Relaxed structures from a DFT study of the Σ9 (221)[1-10] symmetric tilt grain boundary in fluorite CoSi2

They can include metastable forms and reference structures, such as a clean host or a free molecule. Learned potentials proposed many of the starting structures, and made any amorphous part.

One form of the boundary (28 Co and 56 Si atoms), relaxed in r2SCAN:
84
Lattice="3.7587 0 0 0 11.276 0 0 0 24.8886" pbc="T T T"
Co 0.598 1.126 0.176
Si 0.613 5.539 0.585
Si 2.482 11.143 0.637
Co 2.492 4.285 1.07
Si 0.61 3.013 1.495
Si 2.488 8.654 1.478
Co 0.61 7.389 1.97
Si 0.601 0.502 2.388
Si 2.486 6.133 2.41
Co 2.472 10.513 2.859
Si 2.489 3.656 3.255
Si 0.589 9.277 3.293
Co 0.627 2.395 3.724
Si 2.514 1.144 4.143
Si 0.597 6.762 4.113
Co 2.502 5.489 4.755
Si 0.602 4.237 4.918
Si 2.46 9.966 5.052
Si 2.418 7.536 5.603
Co 0.551 8.629 5.61
Si 0.701 1.845 5.948
Co 2.531 0.578 6.339
Si 0.59 10.631 6.684
Si 1.388 5.19 6.957
Co 3.242 6.458 7.29
Si 1.281 7.685 7.785
Si 3.07 2.067 7.922
Co 1.196 3.25 8.089
Si 3.115 4.526 8.605
Si 1.299 10.157 8.859
Co 3.15 0.084 8.998
Si 1.249 1.389 9.54
Si 3.18 7.009 9.523
Co 1.305 8.251 9.966
Si 1.259 3.867 10.368
Si 3.185 9.506 10.448
Co 3.139 5.109 10.8
Si 3.144 0.738 11.267
Si 1.263 6.362 11.299
Co 1.265 1.995 11.707
Si 3.145 3.254 12.191
Si 1.283 8.879 12.201
Co 3.161 10.15 12.621
Si 3.146 5.737 13.029
Si 1.277 0.133 13.081
Co 1.266 6.991 13.514
Si 1.27 2.622 13.923
Si 3.149 8.263 13.939
Co 3.149 3.887 14.414
Si 3.158 10.774 14.833
Si 1.273 5.143 14.854
Co 1.286 0.763 15.303
Si 3.17 1.999 15.738
Si 1.27 7.62 15.7
Co 3.131 8.881 16.168
Si 3.162 4.514 16.558
Si 1.245 10.132 16.587
Co 1.257 5.787 17.199
Si 3.157 7.039 17.362
Si 1.299 1.31 17.497
Si 1.341 3.74 18.048
Co 3.208 2.647 18.054
Si 3.058 9.431 18.392
Co 1.227 10.698 18.783
Si 3.168 0.645 19.129
Si 2.37 6.086 19.401
Co 0.517 4.818 19.735
Si 2.478 3.591 20.23
Si 0.688 9.209 20.366
Co 2.562 8.026 20.534
Si 0.643 6.75 21.049
Si 2.46 1.119 21.303
Co 0.609 11.192 21.443
Si 0.579 4.267 21.967
Si 2.509 9.887 21.984
Co 2.454 3.025 22.41
Si 2.499 7.409 22.813
Si 0.573 1.77 22.892
Co 0.62 6.167 23.244
Si 2.496 4.914 23.743
Si 0.615 10.538 23.711
Co 2.493 9.28 24.151
Si 2.476 2.397 24.645
Si 0.613 8.022 24.635

One form of the boundary (28 Co and 56 Si atoms), relaxed in r2SCAN:
84
Lattice="3.7587 0 0 0 11.276 0 0 0 24.9794" pbc="T T T"
Co 2.819 7.503 0.196
Si 2.819 0.634 0.578
Si 0.94 6.253 0.667
Co 0.94 10.648 1.007
Si 0.94 3.768 1.505
Si 2.819 9.417 1.464
Co 2.819 2.503 1.97
Si 0.94 1.255 2.332
Si 2.819 6.932 2.363
Co 0.94 5.636 2.976
Si 2.819 4.373 3.086
Si 0.94 10.055 3.204
Co 2.819 8.819 3.726
Si 0.94 7.671 4.006
Si 2.819 1.982 4.264
Co 0.94 0.651 4.483
Si 2.819 10.754 4.838
Si 2.819 5.116 5.322
Co 0.94 6.289 5.677
Si 2.819 7.62 5.896
Si 0.94 2.033 6.154
Co 2.819 3.181 6.434
Si 0.94 4.417 6.956
Si 2.819 10.011 7.074
Co 0.94 11.274 7.184
Si 2.819 1.294 7.798
Si 0.94 6.893 7.828
Co 2.819 8.141 8.191
Si 2.819 3.779 8.696
Si 0.94 9.406 8.655
Co 0.94 5.01 9.153
Si 0.94 0.615 9.493
Si 2.819 6.272 9.582
Co 2.819 1.865 9.964
Si 2.819 8.751 10.439
Si 0.94 3.125 10.469
Co 0.94 10.018 10.844
Si 0.94 5.641 11.349
Si 2.819 11.273 11.301
Co 2.819 6.896 11.806
Si 2.819 2.513 12.181
Si 0.94 8.163 12.211
Co 0.94 3.773 12.686
Si 0.94 10.642 13.068
Si 2.819 5.023 13.157
Co 2.819 0.628 13.497
Si 0.94 1.859 13.954
Si 2.819 7.508 13.994
Co 0.94 8.773 14.459
Si 2.819 10.021 14.821
Si 0.94 4.344 14.852
Co 2.819 5.64 15.466
Si 0.94 6.903 15.576
Si 2.819 1.221 15.694
Co 0.94 2.457 16.216
Si 2.819 3.605 16.496
Si 0.94 9.294 16.754
Co 2.819 10.625 16.973
Si 0.94 0.522 17.328
Si 0.94 6.16 17.811
Co 2.819 4.987 18.167
Si 0.94 3.656 18.385
Si 2.819 9.243 18.644
Co 0.94 8.095 18.923
Si 2.819 6.859 19.445
Si 0.94 1.265 19.564
Co 2.819 0.002 19.673
Si 2.819 4.383 20.318
Si 0.94 9.982 20.287
Co 0.94 3.135 20.68
Si 2.819 1.87 21.145
Si 0.94 7.497 21.186
Co 2.819 6.266 21.643
Si 2.819 10.661 21.983
Si 0.94 5.004 22.072
Co 0.94 9.411 22.454
Si 0.94 2.525 22.929
Si 2.819 8.151 22.959
Co 2.819 1.258 23.333
Si 0.94 0.003 23.791
Si 2.819 5.635 23.839
Co 0.94 4.38 24.296
Si 2.819 3.113 24.701
Si 0.94 8.763 24.671

One form of the boundary (56 Co and 112 Si atoms), relaxed in r2SCAN:
168
Lattice="7.5173 0 0 3.7587 11.276 0 0 0 24.8506" pbc="T T T"
Co 8.272 6.95 0.016
Si 2.643 5.707 0.447
Si 6.381 5.71 0.434
Si 0.767 0.044 0.457
Si 4.512 0.077 0.488
Co 6.405 10.046 0.939
Co 10.148 10.054 0.906
Si 2.636 3.217 1.285
Si 6.398 3.191 1.285
Si 4.513 8.81 1.364
Si 8.272 8.787 1.395
Co 0.766 1.941 1.754
Co 4.505 1.974 1.834
Si 2.638 0.677 2.237
Si 6.394 0.689 2.199
Si 8.25 6.314 2.207
Si 4.533 6.358 2.179
Co 6.373 5.06 2.635
Co 2.649 5.097 2.665
Si 8.268 3.831 3.017
Si 4.497 3.843 3.123
Si 6.396 9.434 3.142
Si 10.125 9.452 3.103
Co 8.261 8.092 3.72
Co 4.504 8.195 3.659
Si 0.775 1.352 3.922
Si 2.667 6.957 3.929
Si 4.519 1.391 3.997
Si 6.333 6.869 4.089
Co 6.371 0.112 4.433
Co 2.666 0.111 4.518
Si 6.395 4.362 4.741
Si 8.276 10.098 4.656
Si 4.493 10.177 4.654
Si 2.596 4.457 4.782
Co 8.309 3.233 5.26
Si 2.715 2.102 5.622
Si 6.433 2.052 5.596
Co 4.553 3.449 5.757
Si 8.414 7.452 5.888
Si 4.582 7.691 5.885
Co 5.856 5.855 6.256
Si 7.986 5.177 6.443
Si 3.635 5.51 6.545
Si 8.564 10.611 6.884
Si 4.898 10.653 6.892
Co 6.706 0.517 7.159
Co 2.953 0.607 7.259
Si 0.986 1.886 7.404
Si 4.902 1.786 7.52
Si 6.599 7.513 7.635
Si 2.92 7.53 7.685
Co 8.528 8.616 7.925
Co 3.053 3.021 8.037
Co 4.788 8.736 8.025
Si 4.996 4.34 8.197
Si 6.701 9.939 8.505
Si 10.425 9.95 8.49
Si 8.674 4.356 8.556
Co 6.791 5.532 8.698
Co 3.049 5.51 8.776
Si 6.76 1.198 9.335
Si 3.005 1.117 9.437
Si 4.879 6.809 9.352
Si 8.64 6.806 9.352
Co 1.158 2.459 9.671
Co 4.885 2.489 9.702
Si 6.77 3.696 10.182
Si 8.616 9.315 10.217
Si 3.035 3.73 10.292
Si 4.852 9.349 10.253
Co 6.758 10.559 10.715
Co 10.481 10.608 10.667
Si 6.765 6.164 11.023
Si 1.105 0.574 11.116
Si 4.871 0.598 11.135
Si 3.015 6.183 11.068
Co 4.894 7.431 11.512
Co 8.647 7.42 11.507
Si 1.133 3.059 11.948
Si 4.889 3.065 11.975
Si 3 8.705 11.973
Si 6.768 8.683 12.027
Co 3.004 4.326 12.441
Co 6.77 4.299 12.388
Si 4.895 5.566 12.859
Si 8.633 5.569 12.873
Si 6.763 11.199 12.913
Si 10.509 11.232 12.882
Co 1.128 1.222 13.332
Co 4.871 1.23 13.364
Si 4.878 8.085 13.71
Si 8.64 8.059 13.71
Si 3.004 2.489 13.82
Si 6.763 2.466 13.79
Co 10.51 9.335 14.18
Co 6.771 9.302 14.259
Si 6.743 4.918 14.605
Si 3.026 4.962 14.633
Si 4.882 10.587 14.625
Si 8.638 10.599 14.662
Co 4.903 6.216 15.06
Co 8.627 6.179 15.091
Si 3.008 7.445 15.442
Si 1.151 1.824 15.528
Si 6.779 7.433 15.548
Si 4.88 1.842 15.568
Co 6.772 3.081 16.085
Co 3.015 3.184 16.145
Si 10.501 9.923 16.347
Si 8.609 4.319 16.354
Si 6.757 9.885 16.423
Si 4.943 4.407 16.514
Co 4.905 11.164 16.859
Co 8.61 11.165 16.943
Si 6.783 1.099 17.079
Si 3 1.178 17.081
Si 8.68 6.819 17.207
Si 4.881 6.914 17.166
Co 2.967 8.043 17.685
Si 4.843 9.224 18.022
Si 8.561 9.174 18.048
Co 6.723 7.827 18.182
Si 6.694 3.585 18.311
Si 2.862 3.824 18.313
Co 5.42 5.421 18.681
Si 3.29 6.099 18.869
Si 7.641 5.766 18.971
Si 6.378 0.623 19.318
Si 2.712 0.665 19.309
Co 4.57 10.759 19.584
Co 8.323 10.669 19.684
Si 10.289 9.39 19.829
Si 6.374 9.49 19.946
Si 8.356 3.746 20.11
Si 4.677 3.763 20.06
Co 6.488 2.54 20.45
Co 2.748 2.66 20.35
Co 8.223 8.255 20.462
Si 6.28 6.936 20.622
Si 0.851 1.326 20.916
Si 4.575 1.337 20.93
Si 2.602 6.92 20.981
Co 4.485 5.744 21.123
Co 8.227 5.766 21.201
Si 2.636 4.47 21.778
Si 6.397 4.467 21.777
Si 4.516 10.078 21.76
Si 8.271 10.159 21.863
Co 6.391 8.787 22.127
Co 10.118 8.817 22.096
Si 2.66 1.961 22.643
Si 4.506 7.58 22.608
Si 6.424 1.927 22.678
Si 8.241 7.546 22.717
Co 0.795 0.668 23.093
Co 4.518 0.717 23.141
Si 4.511 5.112 23.448
Si 8.261 5.093 23.493
Si 10.171 10.702 23.541
Si 6.405 10.678 23.56
Co 6.382 3.844 23.938
Co 2.629 3.855 23.933
Si 8.276 2.571 24.398
Si 6.387 8.211 24.4
Si 10.143 8.217 24.374
Si 4.508 2.593 24.452
Co 4.506 6.977 24.813

One form of the boundary (30 Co and 60 Si atoms), relaxed in r2SCAN:
90
Lattice="3.7587 0 0 0 11.276 0 0 0 26.8023" pbc="T T T"
Co 1.598 0.83 0.279
Si 1.581 5.27 0.596
Si 3.478 10.888 0.759
Co 3.48 4.014 1.025
Si 1.598 2.773 1.492
Si 3.464 8.435 1.581
Si 3.432 5.899 2.188
Co 1.543 7.119 2.153
Si 1.615 0.288 2.495
Co 3.525 10.275 3.091
Si 3.474 3.505 3.243
Si 1.658 9.059 3.313
Co 1.578 2.286 3.717
Si 3.416 1.058 4.091
Co 2.365 5.494 4.093
Si 0.503 6.778 4.325
Si 3.726 9.011 5.119
Si 2.209 3.591 5.431
Co 0.365 4.825 5.665
Si 0.31 0.359 6.239
Si 2.222 6.036 6.243
Co 2.172 1.58 6.375
Si 0.304 2.881 6.999
Si 2.129 8.502 7.006
Co 0.267 9.707 7.291
Si 2.167 10.998 7.849
Si 0.32 5.368 7.922
Co 2.186 6.651 8.332
Si 2.174 2.214 8.707
Si 0.292 7.904 8.79
Co 0.293 3.462 9.172
Si 2.175 4.723 9.645
Si 0.287 10.375 9.595
Co 2.168 0.352 10.03
Si 2.177 7.268 10.546
Si 0.291 1.612 10.56
Co 0.298 8.54 10.973
Si 0.297 4.084 11.399
Si 2.174 9.797 11.447
Co 2.177 5.345 11.838
Si 0.297 6.622 12.228
Si 2.174 0.996 12.268
Co 0.298 2.245 12.8
Si 2.177 3.503 13.242
Si 0.284 9.191 13.172
Co 2.161 10.445 13.68
Si 2.178 6.006 13.997
Si 0.281 0.388 14.16
Co 0.279 7.262 14.426
Si 2.161 8.503 14.894
Si 0.295 2.841 14.982
Co 2.216 4.157 15.554
Si 0.327 5.377 15.589
Si 2.144 10.988 15.896
Co 0.234 1.001 16.493
Si 0.284 7.771 16.644
Si 2.1 2.217 16.714
Co 2.18 8.99 17.119
Co 1.394 5.782 17.494
Si 0.343 10.218 17.492
Si 3.255 4.497 17.726
Si 0.033 2.265 18.52
Si 1.55 7.685 18.832
Co 3.393 6.451 19.066
Si 1.537 5.24 19.644
Si 3.448 10.917 19.64
Co 1.586 9.696 19.776
Si 1.63 2.774 20.407
Si 3.455 8.395 20.4
Co 3.492 1.569 20.692
Si 1.592 0.278 21.25
Si 3.439 5.908 21.323
Co 1.572 4.625 21.734
Si 1.584 9.062 22.108
Si 3.467 3.372 22.191
Co 3.466 7.814 22.573
Si 3.471 0.9 22.996
Si 1.584 6.553 23.047
Co 1.591 10.924 23.431
Si 1.582 4.008 23.947
Si 3.468 9.664 23.961
Co 3.461 2.736 24.374
Si 1.585 1.479 24.849
Si 3.461 7.192 24.8
Co 1.582 5.931 25.239
Si 3.462 4.654 25.63
Si 1.585 10.28 25.669
Co 3.461 9.031 26.201
Si 3.475 2.085 26.573
Si 1.582 7.773 26.643

The boundary's supercell (84 Co and 168 Si atoms), relaxed in r2SCAN:
252
Lattice="11.276 0 0 0 11.276 0 0 0 24.9794" pbc="T T T"
Co 2.833 7.498 0.193
Co 6.592 7.499 0.194
Co 10.351 7.498 0.194
Si 2.833 0.627 0.575
Si 6.592 0.628 0.575
Si 10.35 0.627 0.575
Si 0.954 6.249 0.666
Si 4.713 6.25 0.666
Si 8.471 6.25 0.666
Co 0.953 10.642 1.006
Co 4.712 10.642 1.006
Co 8.471 10.642 1.006
Si 0.955 3.757 1.5
Si 4.714 3.757 1.5
Si 8.472 3.757 1.5
Si 2.833 9.41 1.464
Si 6.592 9.41 1.465
Si 10.35 9.41 1.465
Co 2.833 2.492 1.969
Co 6.592 2.493 1.97
Co 10.351 2.493 1.97
Si 0.954 1.247 2.336
Si 4.713 1.247 2.335
Si 8.471 1.247 2.336
Si 2.834 6.921 2.358
Si 6.592 6.921 2.359
Si 10.351 6.921 2.358
Co 0.956 5.626 2.974
Co 4.714 5.626 2.974
Co 8.473 5.626 2.973
Si 2.836 4.364 3.081
Si 6.594 4.365 3.081
Si 10.353 4.365 3.082
Si 0.953 10.043 3.202
Si 4.712 10.044 3.203
Si 8.47 10.043 3.202
Co 2.832 8.807 3.721
Co 6.59 8.807 3.722
Co 10.349 8.806 3.722
Si 0.953 7.661 4.003
Si 4.711 7.661 4.004
Si 8.47 7.661 4.003
Si 2.831 1.97 4.265
Si 6.59 1.97 4.265
Si 10.348 1.97 4.265
Co 0.955 0.636 4.486
Co 4.714 0.637 4.485
Co 8.473 0.637 4.485
Si 2.838 10.738 4.839
Si 6.596 10.738 4.84
Si 10.354 10.738 4.84
Si 2.801 5.1 5.317
Si 6.559 5.1 5.317
Si 10.319 5.099 5.318
Co 0.924 6.275 5.672
Co 4.683 6.275 5.672
Co 8.442 6.274 5.671
Si 2.807 7.609 5.892
Si 6.566 7.608 5.892
Si 10.325 7.609 5.892
Si 0.928 2.022 6.154
Si 4.687 2.022 6.154
Si 8.445 2.022 6.154
Co 2.807 3.169 6.435
Co 6.566 3.169 6.436
Co 10.324 3.168 6.436
Si 0.927 4.405 6.955
Si 4.685 4.405 6.955
Si 8.444 4.405 6.955
Si 2.803 10.003 7.076
Si 6.561 10.003 7.076
Si 10.32 10.003 7.076
Co 0.924 11.264 7.185
Co 4.683 11.264 7.184
Co 8.441 11.264 7.184
Si 2.805 1.283 7.799
Si 6.564 1.283 7.799
Si 10.322 1.283 7.799
Si 0.926 6.884 7.822
Si 4.684 6.884 7.822
Si 8.443 6.884 7.821
Co 2.805 8.13 8.188
Co 6.564 8.13 8.187
Co 10.322 8.13 8.188
Si 2.806 3.772 8.693
Si 6.564 3.772 8.693
Si 10.323 3.772 8.693
Si 0.925 9.395 8.657
Si 4.683 9.395 8.657
Si 8.442 9.395 8.657
Co 0.927 5.003 9.151
Co 4.685 5.004 9.151
Co 8.444 5.004 9.151
Si 0.925 0.612 9.492
Si 4.684 0.611 9.492
Si 8.443 0.611 9.491
Si 2.805 6.265 9.582
Si 6.564 6.265 9.582
Si 10.323 6.265 9.582
Co 2.805 1.86 9.964
Co 6.564 1.86 9.964
Co 10.322 1.861 9.964
Si 2.805 8.751 10.433
Si 6.563 8.751 10.433
Si 10.322 8.751 10.432
Si 0.926 3.12 10.47
Si 4.684 3.12 10.47
Si 8.443 3.12 10.469
Co 0.926 10.016 10.844
Co 4.684 10.016 10.844
Co 8.443 10.016 10.844
Si 0.926 5.644 11.342
Si 4.684 5.644 11.342
Si 8.443 5.644 11.342
Si 2.805 11.27 11.305
Si 6.564 11.27 11.305
Si 10.322 11.27 11.305
Co 2.805 6.898 11.803
Co 6.564 6.898 11.803
Co 10.322 6.898 11.803
Si 2.805 2.518 12.178
Si 6.563 2.517 12.178
Si 10.322 2.518 12.178
Si 0.925 8.163 12.215
Si 4.684 8.163 12.215
Si 8.443 8.163 12.214
Co 0.925 3.777 12.683
Co 4.684 3.777 12.683
Co 8.443 3.778 12.683
Si 0.926 10.649 13.065
Si 4.684 10.648 13.065
Si 8.443 10.649 13.065
Si 2.805 5.026 13.156
Si 6.563 5.026 13.156
Si 10.322 5.027 13.156
Co 2.805 0.634 13.496
Co 6.564 0.634 13.496
Co 10.323 0.634 13.496
Si 0.926 1.866 13.954
Si 4.684 1.866 13.954
Si 8.443 1.866 13.954
Si 2.804 7.519 13.99
Si 6.562 7.519 13.99
Si 10.321 7.519 13.99
Co 0.925 8.783 14.46
Co 4.684 8.783 14.46
Co 8.443 8.784 14.459
Si 0.925 4.355 14.848
Si 4.684 4.355 14.848
Si 8.442 4.355 14.848
Si 2.805 10.029 14.825
Si 6.563 10.029 14.825
Si 10.322 10.029 14.826
Co 2.803 5.65 15.462
Co 6.562 5.65 15.463
Co 10.32 5.65 15.463
Si 0.923 6.911 15.572
Si 4.682 6.911 15.571
Si 8.44 6.912 15.571
Si 2.806 1.233 15.692
Si 6.564 1.232 15.692
Si 10.323 1.233 15.692
Co 0.927 2.47 16.211
Co 4.686 2.469 16.212
Co 8.444 2.469 16.211
Si 2.806 3.615 16.493
Si 6.565 3.615 16.493
Si 10.323 3.615 16.493
Si 0.928 9.306 16.755
Si 4.686 9.305 16.755
Si 8.445 9.306 16.755
Co 2.803 10.639 16.975
Co 6.562 10.639 16.975
Co 10.321 10.64 16.975
Si 0.922 0.538 17.33
Si 4.68 0.538 17.33
Si 8.438 0.538 17.329
Si 0.957 6.177 17.808
Si 4.717 6.176 17.807
Si 8.475 6.176 17.807
Co 2.834 5.002 18.161
Co 6.593 5.001 18.162
Co 10.352 5.001 18.162
Si 0.951 3.667 18.382
Si 4.71 3.668 18.382
Si 8.469 3.667 18.382
Si 2.831 9.254 18.643
Si 6.589 9.254 18.644
Si 10.348 9.254 18.644
Co 0.952 8.108 18.926
Co 4.71 8.107 18.925
Co 8.469 8.107 18.925
Si 2.832 6.871 19.444
Si 6.591 6.871 19.445
Si 10.349 6.871 19.444
Si 0.956 1.273 19.566
Si 4.715 1.273 19.566
Si 8.473 1.273 19.566
Co 2.835 0.012 19.674
Co 6.593 0.012 19.674
Co 10.352 0.012 19.675
Si 2.833 4.392 20.311
Si 6.592 4.392 20.312
Si 10.35 4.392 20.312
Si 0.954 9.993 20.289
Si 4.712 9.993 20.289
Si 8.471 9.993 20.289
Co 0.953 3.146 20.677
Co 4.712 3.146 20.677
Co 8.471 3.146 20.678
Si 2.834 1.881 21.147
Si 6.593 1.881 21.147
Si 10.351 1.881 21.147
Si 0.953 7.504 21.183
Si 4.712 7.504 21.183
Si 8.47 7.504 21.182
Co 2.832 6.272 21.641
Co 6.591 6.272 21.641
Co 10.349 6.273 21.641
Si 2.833 10.665 21.981
Si 6.592 10.665 21.981
Si 10.35 10.664 21.981
Si 0.953 5.011 22.072
Si 4.712 5.011 22.072
Si 8.471 5.011 22.072
Co 0.954 9.415 22.454
Co 4.712 9.415 22.454
Co 8.471 9.415 22.454
Si 0.954 2.525 22.922
Si 4.712 2.525 22.922
Si 8.471 2.525 22.922
Si 2.833 8.156 22.959
Si 6.592 8.156 22.96
Si 10.35 8.156 22.959
Co 2.833 1.26 23.333
Co 6.592 1.26 23.333
Co 10.35 1.26 23.334
Si 0.954 0.006 23.794
Si 4.712 0.006 23.794
Si 8.471 0.006 23.794
Si 2.833 5.632 23.832
Si 6.592 5.632 23.832
Si 10.35 5.632 23.832
Co 0.953 4.378 24.293
Co 4.712 4.378 24.293
Co 8.471 4.378 24.293
Si 2.833 3.113 24.704
Si 6.592 3.113 24.704
Si 10.351 3.113 24.704
Si 0.954 8.758 24.667
Si 4.713 8.759 24.667
Si 8.471 8.758 24.667

The cleaved cell (28 Co and 56 Si atoms), relaxed in r2SCAN:
84
Lattice="3.7587 0 0 0 11.276 0 0 0 37.9794" pbc="T T F"
Si 2.731 5.039 6.707
Co 0.851 6.346 7.02
Si 2.73 7.527 7.534
Si 0.851 1.949 7.592
Co 2.73 3.167 7.921
Si 0.851 4.441 8.31
Si 2.731 10.069 8.38
Co 0.852 11.266 8.746
Si 2.731 1.264 9.204
Si 0.852 6.931 9.226
Co 2.731 8.166 9.7
Si 2.731 3.795 10.113
Si 0.852 9.41 10.109
Co 0.852 5.046 10.544
Si 0.852 0.632 10.959
Si 2.731 6.275 11.007
Co 2.731 1.893 11.41
Si 0.851 3.146 11.857
Si 2.73 8.782 11.915
Co 0.852 10.038 12.32
Si 2.732 0.011 12.722
Si 0.852 5.648 12.77
Co 2.731 6.893 13.233
Si 2.733 2.525 13.626
Si 0.851 8.161 13.648
Co 0.852 3.774 14.094
Si 0.856 10.64 14.531
Si 2.731 5.019 14.569
Co 2.736 0.627 14.925
Si 0.857 1.859 15.372
Si 2.725 7.505 15.422
Co 0.85 8.762 15.897
Si 0.853 4.339 16.267
Si 2.732 10.014 16.256
Co 2.721 5.63 16.876
Si 0.838 6.887 17.001
Si 2.748 1.218 17.12
Co 0.875 2.453 17.635
Si 2.754 3.601 17.908
Si 0.875 9.292 18.177
Co 2.731 10.625 18.406
Si 0.838 0.519 18.748
Si 1.045 6.157 19.232
Co 2.91 4.987 19.574
Si 1.008 3.654 19.803
Si 2.888 9.239 20.072
Co 1.008 8.091 20.345
Si 2.893 6.856 20.86
Si 1.044 1.249 20.978
Co 2.92 11.268 21.103
Si 2.91 4.377 21.723
Si 1.03 9.977 21.713
Co 1.033 3.124 22.082
Si 2.917 1.867 22.558
Si 1.026 7.497 22.608
Co 2.905 6.265 23.055
Si 1.027 5.002 23.449
Si 2.911 10.657 23.41
Co 1.031 9.412 23.885
Si 1.032 2.523 24.332
Si 2.909 8.163 24.353
Co 2.911 1.255 24.746
Si 1.031 0.01 25.21
Si 2.91 5.649 25.258
Co 1.031 4.4 25.659
Si 2.911 3.144 26.065
Si 1.031 8.784 26.123
Co 2.911 7.531 26.569
Si 2.911 0.637 26.972
Si 1.031 6.27 27.021
Co 1.031 10.684 27.435
Si 1.031 3.772 27.87
Si 2.911 9.433 27.866
Co 2.91 2.528 28.279
Si 1.031 1.293 28.753
Si 2.91 6.902 28.776
Co 1.031 5.628 29.233
Si 2.911 4.431 29.599
Si 1.032 10.079 29.669
Co 2.911 8.805 30.059
Si 2.911 1.889 30.446
Si 1.032 7.587 30.387
Co 1.032 0.708 30.959
Si 2.911 10.676 31.272
